Relaxed structures: Pm-3n Cr3Si(100) on Fm-3m TiN(100)

4 cells of Cr3Si(100) on 9 of TiN(100), with [001] along [011]; the film is strained by +0.5% and +0.5% in the plane and −0.1% along its normal. The learned potential PET-MAD placed the film on the substrate, for up to three pairs of terminations. DFT then relaxed up to 6 Å on each side of the interface, with the rest of the substrate held and the rest of the film rigid, and the same atoms of each slab alone.

The interface (72 Cr, 54 N, 24 Si and 54 Ti atoms), relaxed in r2SCAN+rVV10:
204
Lattice="8.9787 0 0 0 8.9787 0 0 0 38.4" pbc="T T F"
N 0.001 0 6.878
N 2.994 0 6.878
N 5.987 0 6.878
N 0.001 2.993 6.878
N 2.994 2.993 6.878
N 5.987 2.993 6.878
N 0.001 5.985 6.878
N 2.994 5.985 6.878
N 5.987 5.985 6.878
Ti 1.496 1.494 7.061
Ti 4.489 1.494 7.061
Ti 7.482 1.494 7.061
Ti 1.496 4.487 7.061
Ti 4.489 4.487 7.061
Ti 7.482 4.487 7.061
Ti 1.496 7.48 7.061
Ti 4.489 7.48 7.061
Ti 7.482 7.48 7.061
N 1.496 1.495 9.042
N 4.489 1.495 9.042
N 7.482 1.495 9.042
N 1.496 4.488 9.042
N 4.489 4.488 9.042
N 7.482 4.488 9.042
N 1.496 7.481 9.042
N 4.489 7.481 9.042
N 7.482 7.481 9.042
Ti 2.991 2.991 9.062
Ti 5.984 2.991 9.062
Ti 8.976 2.991 9.062
Ti 2.991 5.984 9.062
Ti 5.984 5.984 9.062
Ti 8.976 5.984 9.062
Ti 2.991 8.977 9.062
Ti 5.984 8.977 9.062
Ti 8.976 8.977 9.062
Ti 1.494 1.496 11.142
Ti 4.487 1.496 11.142
Ti 7.48 1.496 11.142
Ti 1.494 4.489 11.142
Ti 4.487 4.489 11.142
Ti 7.48 4.489 11.142
Ti 1.494 7.482 11.142
Ti 4.487 7.482 11.142
Ti 7.48 7.482 11.142
N -0.001 2.992 11.171
N 2.992 2.992 11.171
N 5.985 2.992 11.171
N -0.001 5.984 11.171
N 2.992 5.984 11.171
N 5.985 5.984 11.171
N -0.001 8.977 11.171
N 2.992 8.977 11.171
N 5.985 8.977 11.171
N 1.495 1.496 13.227
N 4.485 1.496 13.229
N 7.483 1.496 13.229
Ti 5.984 5.985 13.24
Ti 0.003 2.997 13.261
Ti 2.987 2.997 13.261
Ti 5.984 3.003 13.26
N 1.495 4.498 13.284
N 4.491 4.497 13.265
N 7.478 4.497 13.265
Ti 2.992 5.985 13.261
Ti 8.977 5.985 13.261
N 1.495 7.474 13.285
N 4.491 7.474 13.265
N 7.478 7.474 13.265
Ti 0.003 8.974 13.261
Ti 2.987 8.974 13.261
Ti 5.984 8.968 13.26
Ti 1.495 1.497 15.301
Ti 4.486 1.496 15.315
Ti 7.483 1.496 15.315
N 0.006 3.002 15.374
N 2.984 3.002 15.374
N 5.984 2.998 15.36
Ti 1.495 4.529 15.428
Ti 4.486 4.522 15.401
Ti 7.482 4.521 15.401
N 2.993 5.986 15.431
N 5.984 5.986 15.438
N 8.976 5.986 15.431
Ti 1.495 7.443 15.429
Ti 4.486 7.451 15.4
Ti 7.482 7.45 15.4
N 0.006 8.969 15.373
N 2.984 8.969 15.373
N 5.984 8.974 15.36
N 4.469 1.497 17.344
N 7.5 1.497 17.344
Ti 0.047 0.078 17.436
Ti 2.944 0.078 17.436
Ti 5.985 0.095 17.41
N 1.495 1.497 17.421
Ti 0.046 2.915 17.437
Ti 2.944 2.915 17.438
Ti 5.984 2.899 17.411
N 4.486 4.459 17.463
N 7.483 4.459 17.462
N 4.486 7.514 17.463
N 7.483 7.514 17.463
N 1.495 4.508 17.559
Ti 3.023 5.987 17.578
Ti 8.946 5.987 17.578
N 1.495 7.465 17.56
Ti 5.984 5.987 17.805
Cr 4.289 3.966 19.292
Cr 7.681 3.966 19.291
Cr 4.289 8.012 19.292
Cr 7.681 8.011 19.291
Cr 1.495 4.678 19.555
Cr 1.495 7.295 19.556
Si 3.753 1.5 20.228
Si 8.216 1.5 20.228
Si 3.593 5.989 20.348
Si 8.376 5.989 20.348
Cr 1.495 0.354 20.403
Cr 1.495 2.647 20.404
Cr 5.984 0.38 20.496
Cr 5.984 2.621 20.496
Cr 5.985 4.894 20.554
Cr 5.985 7.086 20.555
Cr 3.719 3.737 21.479
Cr 8.25 3.737 21.479
Cr 3.719 8.242 21.478
Cr 8.25 8.242 21.478
Cr 0.353 1.501 22.587
Cr 2.637 1.501 22.587
Cr 4.837 1.501 22.605
Cr 7.133 1.501 22.605
Si 1.495 3.756 22.563
Cr 0.396 5.99 22.611
Cr 2.595 5.99 22.611
Cr 4.862 5.99 22.63
Cr 7.107 5.99 22.63
Si 1.495 8.225 22.562
Si 5.985 3.732 22.661
Si 5.985 8.248 22.661
Cr 3.711 3.749 23.727
Cr 8.258 3.749 23.727
Cr 3.711 8.23 23.726
Cr 8.258 8.23 23.726
Cr 1.495 0.379 24.839
Cr 5.984 0.379 24.839
Si 3.74 1.5 24.838
Si 8.229 1.5 24.838
Cr 1.496 2.623 24.838
Cr 5.985 2.623 24.838
Cr 1.495 4.868 24.839
Cr 5.984 4.868 24.839
Si 3.74 5.99 24.838
Si 8.229 5.99 24.838
Cr 1.496 7.112 24.838
Cr 5.985 7.112 24.838
Cr 3.74 3.745 25.954
Cr 8.229 3.745 25.954
Cr 3.74 8.235 25.954
Cr 8.229 8.235 25.954
Cr 0.385 1.501 27.054
Cr 2.605 1.5 27.054
Cr 4.874 1.501 27.054
Cr 7.095 1.5 27.054
Si 1.496 3.746 27.054
Si 5.985 3.746 27.054
Cr 0.385 5.99 27.054
Cr 2.605 5.99 27.054
Cr 4.874 5.99 27.054
Cr 7.095 5.99 27.054
Si 1.496 8.236 27.054
Si 5.985 8.236 27.054
Cr 3.74 3.745 28.206
Cr 8.229 3.745 28.206
Cr 3.74 8.234 28.206
Cr 8.229 8.234 28.206
Si 3.739 1.501 29.231
Si 8.228 1.501 29.231
Si 3.739 5.991 29.231
Si 8.228 5.991 29.231
Cr 1.495 0.356 29.269
Cr 5.984 0.356 29.269
Cr 1.494 2.647 29.269
Cr 5.983 2.647 29.269
Cr 1.495 4.845 29.269
Cr 5.984 4.845 29.269
Cr 1.494 7.136 29.269
Cr 5.983 7.136 29.269
Cr 3.739 3.748 30.544
Cr 8.228 3.748 30.544
Cr 3.739 8.237 30.544
Cr 8.228 8.237 30.544
Cr 0.451 1.498 31.311
Cr 2.538 1.501 31.314
Cr 4.941 1.498 31.311
Cr 7.027 1.501 31.314
Cr 0.451 5.988 31.311
Cr 2.538 5.99 31.314
Cr 4.941 5.988 31.311
Cr 7.027 5.99 31.314
Si 1.493 3.745 31.543
Si 5.983 3.745 31.543
Si 1.493 8.235 31.543
Si 5.983 8.235 31.543

The strained slab of Pm-3n Cr3Si(100) alone (72 Cr and 24 Si atoms), relaxed in r2SCAN+rVV10:
96
Lattice="8.9787 0 0 0 8.9787 0 0 0 25.6" pbc="T T F"
Cr 3.747 3.75 6.72
Cr 8.222 3.75 6.721
Cr 3.753 8.24 6.721
Cr 8.216 8.24 6.72
Si 3.742 1.506 7.577
Si 8.228 1.506 7.577
Si 3.742 5.995 7.577
Si 8.228 5.995 7.577
Cr 1.496 0.385 7.749
Cr 5.985 0.38 7.747
Cr 1.496 2.626 7.749
Cr 5.985 2.631 7.747
Cr 1.495 4.874 7.749
Cr 5.985 4.869 7.746
Cr 1.496 7.116 7.749
Cr 5.985 7.121 7.747
Cr 3.738 3.75 8.771
Cr 8.232 3.75 8.772
Cr 3.738 8.24 8.771
Cr 8.232 8.24 8.772
Cr 0.361 1.506 9.893
Cr 2.631 1.506 9.893
Cr 4.852 1.506 9.896
Cr 7.118 1.506 9.896
Si 1.496 3.75 9.931
Si 5.985 3.751 9.931
Cr 0.361 5.995 9.893
Cr 2.631 5.995 9.893
Cr 4.852 5.995 9.896
Cr 7.118 5.995 9.896
Si 1.496 8.24 9.931
Si 5.985 8.24 9.931
Cr 3.74 3.75 11.064
Cr 8.23 3.75 11.064
Cr 3.74 8.239 11.064
Cr 8.23 8.239 11.064
Cr 1.495 0.384 12.146
Cr 5.985 0.384 12.146
Si 3.74 1.505 12.145
Si 8.23 1.505 12.145
Cr 1.496 2.628 12.145
Cr 5.985 2.628 12.145
Cr 1.495 4.873 12.146
Cr 5.985 4.873 12.146
Si 3.74 5.995 12.145
Si 8.23 5.995 12.145
Cr 1.496 7.117 12.145
Cr 5.985 7.117 12.145
Cr 3.74 3.75 13.26
Cr 8.23 3.75 13.26
Cr 3.74 8.24 13.26
Cr 8.23 8.24 13.26
Cr 0.385 1.506 14.361
Cr 2.606 1.505 14.36
Cr 4.874 1.506 14.361
Cr 7.095 1.505 14.36
Si 1.496 3.751 14.36
Si 5.985 3.751 14.36
Cr 0.385 5.995 14.361
Cr 2.606 5.995 14.36
Cr 4.874 5.995 14.361
Cr 7.095 5.995 14.36
Si 1.496 8.241 14.36
Si 5.985 8.241 14.36
Cr 3.74 3.75 15.512
Cr 8.229 3.75 15.512
Cr 3.74 8.239 15.512
Cr 8.229 8.239 15.512
Si 3.739 1.506 16.538
Si 8.228 1.506 16.538
Si 3.739 5.996 16.538
Si 8.228 5.996 16.538
Cr 1.495 0.361 16.576
Cr 5.984 0.361 16.576
Cr 1.494 2.652 16.576
Cr 5.984 2.652 16.576
Cr 1.495 4.85 16.576
Cr 5.984 4.85 16.576
Cr 1.494 7.141 16.576
Cr 5.984 7.141 16.576
Cr 3.739 3.753 17.85
Cr 8.229 3.753 17.85
Cr 3.739 8.242 17.85
Cr 8.229 8.242 17.85
Cr 0.451 1.503 18.618
Cr 2.538 1.506 18.621
Cr 4.941 1.503 18.618
Cr 7.027 1.506 18.621
Cr 0.451 5.992 18.618
Cr 2.538 5.995 18.621
Cr 4.941 5.992 18.618
Cr 7.027 5.995 18.621
Si 1.494 3.75 18.85
Si 5.983 3.75 18.85
Si 1.494 8.239 18.85
Si 5.983 8.239 18.85

The interface (72 Cr, 54 N, 24 Si and 54 Ti atoms), relaxed in r2SCAN+rVV10:
204
Lattice="8.9787 0 0 0 8.9787 0 0 0 38.4" pbc="T T F"
N 0.001 0 6.815
N 2.994 0 6.815
N 5.987 0 6.815
N 0.001 2.993 6.815
N 2.994 2.993 6.815
N 5.987 2.993 6.815
N 0.001 5.985 6.815
N 2.994 5.985 6.815
N 5.987 5.985 6.815
Ti 1.496 1.494 6.997
Ti 4.489 1.494 6.997
Ti 7.482 1.494 6.997
Ti 1.496 4.487 6.997
Ti 4.489 4.487 6.997
Ti 7.482 4.487 6.997
Ti 1.496 7.48 6.997
Ti 4.489 7.48 6.997
Ti 7.482 7.48 6.997
N 1.496 1.495 8.978
N 4.489 1.495 8.978
N 7.482 1.495 8.978
Ti 2.991 2.991 8.998
Ti 5.984 2.991 8.998
Ti 8.976 2.991 8.998
N 1.496 4.488 8.978
N 4.489 4.488 8.978
N 7.482 4.488 8.978
Ti 2.991 5.984 8.998
Ti 5.984 5.984 8.998
Ti 8.976 5.984 8.998
N 1.496 7.481 8.978
N 4.489 7.481 8.978
N 7.482 7.481 8.978
Ti 2.991 8.977 8.998
Ti 5.984 8.977 8.998
Ti 8.976 8.977 8.998
Ti 1.494 1.496 11.078
Ti 4.487 1.496 11.078
Ti 7.48 1.496 11.078
N -0.001 2.992 11.108
N 2.992 2.992 11.108
N 5.985 2.992 11.108
Ti 1.494 4.489 11.078
Ti 4.487 4.489 11.078
Ti 7.48 4.489 11.078
N -0.001 5.984 11.108
N 2.992 5.984 11.108
N 5.985 5.984 11.108
Ti 1.494 7.482 11.078
Ti 4.487 7.482 11.078
Ti 7.48 7.482 11.078
N -0.001 8.977 11.108
N 2.992 8.977 11.108
N 5.985 8.977 11.108
N 4.486 1.496 13.143
N 7.482 1.496 13.143
N 1.495 1.496 13.178
Ti 0.012 3.008 13.204
Ti 2.977 3.008 13.204
Ti 5.984 3.012 13.184
N 1.495 4.499 13.222
N 4.482 4.497 13.206
N 7.486 4.497 13.206
Ti 0.007 5.985 13.208
Ti 2.983 5.985 13.207
Ti 5.984 5.985 13.206
N 1.495 7.472 13.221
N 4.482 7.474 13.206
N 7.486 7.474 13.206
Ti 0.012 8.963 13.204
Ti 2.978 8.963 13.204
Ti 5.984 8.958 13.183
Ti 4.453 1.496 15.21
Ti 7.515 1.496 15.21
N 5.984 3.001 15.236
N 5.984 8.969 15.236
Ti 1.495 1.496 15.258
N 0.009 3.012 15.308
N 2.98 3.013 15.308
Ti 1.495 4.52 15.335
Ti 4.459 4.52 15.328
Ti 7.509 4.52 15.328
N 5.984 5.985 15.341
Ti 1.495 7.45 15.335
Ti 7.509 7.45 15.328
Ti 4.459 7.45 15.328
N 0.009 8.958 15.308
N 2.98 8.958 15.308
N 0.014 5.985 15.453
N 2.976 5.985 15.453
Ti 5.984 0.1 17.246
N 4.465 1.496 17.228
N 7.504 1.496 17.227
Ti 5.984 2.892 17.245
Ti 3.068 0.059 17.372
Ti 8.9 0.059 17.372
N 1.495 1.496 17.383
Ti 3.068 2.933 17.372
Ti 8.9 2.933 17.372
N 4.533 4.434 17.447
N 7.436 4.434 17.447
Ti 5.984 5.985 17.408
N 4.533 7.537 17.447
N 7.436 7.537 17.447
N 1.495 4.379 17.761
Ti 3.093 5.985 17.768
Ti 8.876 5.985 17.765
N 1.495 7.592 17.762
Si 1.495 1.496 19.364
Cr 4.757 3.955 19.409
Cr 7.211 3.954 19.409
Cr 4.757 8.017 19.409
Cr 7.211 8.017 19.408
Si 5.984 1.496 19.583
Cr 0.416 3.8 19.675
Cr 2.573 3.8 19.673
Cr 0.416 8.171 19.675
Cr 2.573 8.171 19.673
Si 1.495 5.985 19.867
Si 5.985 5.985 19.864
Cr 3.698 1.496 20.48
Cr 8.27 1.496 20.481
Cr 3.724 5.986 20.614
Cr 8.245 5.986 20.616
Cr 5.985 0.348 21.737
Cr 5.985 2.645 21.737
Cr 1.496 0.37 21.769
Cr 1.496 2.623 21.769
Si 3.767 3.723 21.783
Si 8.202 3.723 21.784
Si 3.767 8.248 21.783
Si 8.202 8.248 21.784
Cr 1.496 4.818 21.897
Cr 5.985 4.818 21.856
Cr 1.496 7.153 21.897
Cr 5.985 7.153 21.856
Cr 3.73 1.496 22.777
Cr 8.241 1.496 22.778
Cr 3.735 5.986 22.857
Cr 8.237 5.986 22.857
Si 1.496 1.496 23.997
Si 5.985 1.496 23.967
Cr 0.367 3.73 24.017
Cr 2.626 3.73 24.016
Cr 4.862 3.731 24.021
Cr 7.109 3.731 24.021
Si 1.496 5.986 24.05
Si 5.986 5.986 24.025
Cr 0.367 8.241 24.017
Cr 2.626 8.242 24.016
Cr 4.862 8.241 24.021
Cr 7.109 8.241 24.021
Cr 3.74 1.496 25.127
Cr 8.229 1.496 25.127
Cr 3.74 5.985 25.127
Cr 8.229 5.985 25.127
Cr 1.495 0.375 26.241
Cr 5.984 0.375 26.241
Cr 1.495 2.62 26.242
Cr 5.984 2.62 26.242
Si 3.74 3.742 26.241
Si 8.229 3.742 26.241
Cr 1.495 4.864 26.241
Cr 5.984 4.864 26.241
Cr 1.495 7.109 26.242
Cr 5.984 7.109 26.242
Si 3.74 8.231 26.241
Si 8.229 8.231 26.241
Cr 3.742 1.496 27.288
Cr 8.231 1.496 27.288
Cr 3.742 5.985 27.288
Cr 8.231 5.985 27.288
Si 1.496 1.498 28.427
Si 5.985 1.498 28.427
Si 1.496 5.987 28.427
Si 5.985 5.987 28.427
Cr 0.363 3.742 28.461
Cr 2.63 3.741 28.466
Cr 4.852 3.742 28.461
Cr 7.119 3.741 28.466
Cr 0.363 8.231 28.461
Cr 2.63 8.231 28.466
Cr 4.852 8.231 28.461
Cr 7.119 8.231 28.466
Cr 3.74 1.495 29.647
Cr 8.229 1.495 29.647
Cr 3.74 5.985 29.647
Cr 8.229 5.985 29.647
Cr 1.511 0.398 30.596
Cr 6 0.398 30.596
Cr 1.509 2.592 30.598
Cr 5.999 2.592 30.598
Cr 1.511 4.887 30.596
Cr 6 4.887 30.596
Cr 1.509 7.082 30.598
Cr 5.999 7.082 30.598
Si 3.752 3.741 30.727
Si 8.242 3.741 30.727
Si 3.752 8.23 30.727
Si 8.242 8.23 30.727
Cr 3.597 1.493 31.636
Cr 8.087 1.493 31.636
Cr 3.597 5.982 31.636
Cr 8.087 5.982 31.636

The strained slab of Pm-3n Cr3Si(100) alone (72 Cr and 24 Si atoms), relaxed in r2SCAN+rVV10:
96
Lattice="8.9787 0 0 0 8.9787 0 0 0 25.6" pbc="T T F"
Si 1.498 1.496 6.712
Si 5.987 1.496 6.712
Si 1.498 5.985 6.712
Si 5.987 5.985 6.712
Cr 0.448 3.74 6.957
Cr 2.547 3.741 6.956
Cr 4.937 3.74 6.957
Cr 7.036 3.741 6.956
Cr 0.449 8.229 6.957
Cr 2.547 8.23 6.956
Cr 4.938 8.23 6.957
Cr 7.036 8.23 6.956
Cr 3.742 1.496 7.755
Cr 8.232 1.496 7.755
Cr 3.742 5.985 7.755
Cr 8.232 5.985 7.755
Cr 1.497 0.386 9.015
Cr 5.987 0.386 9.015
Cr 1.497 2.607 9.015
Cr 5.987 2.607 9.015
Si 3.742 3.741 9.039
Si 8.231 3.741 9.038
Cr 1.497 4.875 9.015
Cr 5.987 4.875 9.015
Cr 1.497 7.096 9.015
Cr 5.987 7.096 9.015
Si 3.742 8.23 9.038
Si 8.231 8.23 9.038
Cr 3.742 1.496 10.045
Cr 8.232 1.496 10.045
Cr 3.742 5.985 10.045
Cr 8.232 5.985 10.045
Si 1.497 1.496 11.222
Si 5.987 1.496 11.222
Cr 0.384 3.741 11.246
Cr 2.612 3.741 11.246
Cr 4.873 3.741 11.246
Cr 7.101 3.741 11.246
Si 1.497 5.986 11.222
Si 5.987 5.986 11.222
Cr 0.384 8.23 11.246
Cr 2.612 8.23 11.246
Cr 4.873 8.23 11.246
Cr 7.101 8.23 11.246
Cr 3.741 1.495 12.346
Cr 8.231 1.495 12.346
Cr 3.741 5.985 12.346
Cr 8.231 5.985 12.346
Cr 1.497 0.374 13.461
Cr 5.986 0.374 13.461
Cr 1.496 2.62 13.461
Cr 5.986 2.62 13.461
Si 3.741 3.741 13.46
Si 8.231 3.741 13.46
Cr 1.497 4.864 13.461
Cr 5.986 4.864 13.461
Cr 1.496 7.109 13.461
Cr 5.986 7.109 13.461
Si 3.741 8.231 13.46
Si 8.231 8.231 13.46
Cr 3.744 1.496 14.508
Cr 8.233 1.496 14.508
Cr 3.744 5.985 14.508
Cr 8.233 5.985 14.508
Si 1.498 1.498 15.647
Si 5.987 1.498 15.647
Si 1.498 5.987 15.647
Si 5.987 5.987 15.647
Cr 0.365 3.741 15.68
Cr 2.632 3.741 15.685
Cr 4.854 3.741 15.68
Cr 7.121 3.741 15.685
Cr 0.365 8.231 15.68
Cr 2.632 8.23 15.685
Cr 4.854 8.231 15.68
Cr 7.121 8.23 15.685
Cr 3.741 1.495 16.866
Cr 8.231 1.495 16.866
Cr 3.741 5.984 16.866
Cr 8.231 5.984 16.866
Cr 1.512 0.398 17.815
Cr 6.002 0.398 17.815
Cr 1.511 2.592 17.817
Cr 6.001 2.592 17.817
Cr 1.512 4.887 17.815
Cr 6.002 4.887 17.815
Cr 1.511 7.081 17.817
Cr 6.001 7.081 17.817
Si 3.754 3.74 17.946
Si 8.244 3.74 17.946
Si 3.754 8.23 17.946
Si 8.244 8.23 17.946
Cr 3.599 1.492 18.856
Cr 8.088 1.492 18.856
Cr 3.599 5.982 18.856
Cr 8.088 5.982 18.856
